Relaxed structures: Pt4Ag2Se3S3

In Pt4Ag2Se3S3, every Ag atom was replaced by Cu or Au. Each began in the structure of Pt4Ag2Se3S3, and the atoms and the lattice relaxed within its symmetry.

Pt4Ag2Se3S3 (P3m1), relaxed in PBEsol:
{"group": "P3m1", "cell": {"a": 7.206, "c": 5.043}, "sites": [["Ag", "1a", 0, 0, 0.3731], ["Ag", "1c", "2/3", "1/3", 0.6446], ["Pt", "1b", "1/3", "2/3", 0.985], ["Pt", "3d", 0.3253, 0.1627, 0.9933], ["S", "3d", 0.1593, 0.3185, 0.7603], ["Se", "3d", 0.5054, 0.0108, 0.2455]]}

Pt4Ag2Se3S3 (P3m1), relaxed in HSE03:
{"group": "P3m1", "cell": {"a": 7.228, "c": 5.321}, "sites": [["Ag", "1a", 0, 0, 0.3753], ["Ag", "1c", "2/3", "1/3", 0.6423], ["Pt", "1b", "1/3", "2/3", 0.9876], ["Pt", "3d", 0.3259, 0.1629, 0.994], ["S", "3d", 0.16, 0.32, 0.7745], ["Se", "3d", 0.5047, 0.0094, 0.2298]]}

Pt4Cu2Se3S3 (P3m1), relaxed in PBEsol:
{"group": "P3m1", "cell": {"a": 7.181, "c": 4.668}, "sites": [["Cu", "1a", 0, 0, 0.37], ["Cu", "1c", "2/3", "1/3", 0.6584], ["Pt", "1b", "1/3", "2/3", 0.9829], ["Pt", "3d", 0.3252, 0.1626, 0.9923], ["S", "3d", 0.1564, 0.3128, 0.7365], ["Se", "3d", 0.5077, 0.0154, 0.2675]]}

Pt4Cu2Se3S3 (P3m1), relaxed in HSE03:
{"group": "P3m1", "cell": {"a": 7.218, "c": 4.917}, "sites": [["Cu", "1a", 0, 0, 0.3696], ["Cu", "1c", "2/3", "1/3", 0.6595], ["Pt", "1b", "1/3", "2/3", 0.9852], ["Pt", "3d", 0.3257, 0.1629, 0.9928], ["S", "3d", 0.1581, 0.3161, 0.7542], ["Se", "3d", 0.5061, 0.0122, 0.2482]]}

Pt4Au2Se3S3 (P3m1), relaxed in PBEsol:
{"group": "P3m1", "cell": {"a": 7.204, "c": 4.924}, "sites": [["Au", "1a", 0, 0, 0.3665], ["Au", "1c", "2/3", "1/3", 0.6478], ["Pt", "1b", "1/3", "2/3", 0.9809], ["Pt", "3d", 0.3265, 0.1632, 0.9948], ["S", "3d", 0.1568, 0.3136, 0.7507], ["Se", "3d", 0.5059, 0.0117, 0.256]]}

Pt4Au2Se3S3 (P3m1), relaxed in HSE03:
{"group": "P3m1", "cell": {"a": 7.217, "c": 5.148}, "sites": [["Au", "1a", 0, 0, 0.3644], ["Au", "1c", "2/3", "1/3", 0.6474], ["Pt", "1b", "1/3", "2/3", 0.9862], ["Pt", "3d", 0.3266, 0.1633, 0.9946], ["S", "3d", 0.1585, 0.317, 0.7648], ["Se", "3d", 0.5054, 0.0109, 0.2413]]}

Pt4Cu2Se3S3 (P3m1), held on the lattice of Pt4Ag2Se3S3, relaxed in r2SCAN:
{"group": "P3m1", "cell": {"a": 7.257, "c": 5.198}, "sites": [["Cu", "1a", 0, 0, 0.3239], ["Cu", "1c", "2/3", "1/3", 0.6958], ["Pt", "1b", "1/3", "2/3", 0.9871], ["Pt", "3d", 0.3259, 0.163, 0.9935], ["S", "3d", 0.1589, 0.3179, 0.7636], ["Se", "3d", 0.5053, 0.0105, 0.2407]]}

Pt4Cu2Se3S3 (P3m1), held on the lattice of Pt4Ag2Se3S3, relaxed in PBEsol:
{"group": "P3m1", "cell": {"a": 7.217, "c": 5.029}, "sites": [["Cu", "1a", 0, 0, 0.3452], ["Cu", "1c", "2/3", "1/3", 0.6799], ["Pt", "1b", "1/3", "2/3", 0.9843], ["Pt", "3d", 0.3253, 0.1626, 0.993], ["S", "3d", 0.1577, 0.3154, 0.755], ["Se", "3d", 0.5062, 0.0125, 0.249]]}

Pt4Cu2Se3S3 (P3m1), held on the lattice of Pt4Ag2Se3S3, relaxed in HSE03:
{"group": "P3m1", "cell": {"a": 7.23, "c": 5.318}, "sites": [["Cu", "1a", 0, 0, 0.3301], ["Cu", "1c", "2/3", "1/3", 0.6929], ["Pt", "1b", "1/3", "2/3", 0.9872], ["Pt", "3d", 0.3256, 0.1628, 0.9934], ["S", "3d", 0.16, 0.3201, 0.7718], ["Se", "3d", 0.5045, 0.0089, 0.2313]]}
